Relaxed crystal structures

Tl2Cu2SnTe4 (Ibam), relaxed in HSE06:
{"group": "Ibam", "cell": {"a": 5.658, "b": 13.03, "c": 15.081}, "sites": [["Tl", "8j", 0.7618, 0.1081, 0], ["Cu", "8g", 0, 0.2589, 0.25], ["Sn", "4a", 0, 0, 0.25], ["Te", "16k", 0.2447, 0.1317, 0.1394]]}

Cu2ZnGeTe4 (I-4), relaxed in HSE06:
{"group": "I-4", "cell": {"a": 6.057, "c": 12.005}, "sites": [["Cu", "2a", 0, 0, 0], ["Cu", "2c", 0, 0.5, 0.25], ["Zn", "2b", 0, 0, 0.5], ["Ge", "2d", 0, 0.5, 0.75], ["Te", "8g", 0.2543, 0.2557, 0.3753]]}

K2Cu2SnTe4 (Fmm2), relaxed in HSE06:
{"group": "Fmm2", "cell": {"a": 11.984, "b": 12.46, "c": 7.313}, "sites": [["K", "8b", 0.25, 0.25, 0], ["Cu", "8d", 0.113, 0, 0.0935], ["Sn", "4a", 0, 0, 0.519], ["Te", "8c", 0, 0.1629, 0.2574], ["Te", "8d", 0.1811, 0, 0.7533]]}

Cu2ZnSiTe4 (I-4), no spin, relaxed in HSE06:
{"group": "I-4", "cell": {"a": 6.025, "c": 11.877}, "sites": [["Cu", "2a", 0, 0, 0], ["Cu", "2c", 0, 0.5, 0.25], ["Zn", "2b", 0, 0, 0.5], ["Si", "2d", 0, 0.5, 0.75], ["Te", "8g", 0.2605, 0.2491, 0.3727]]}
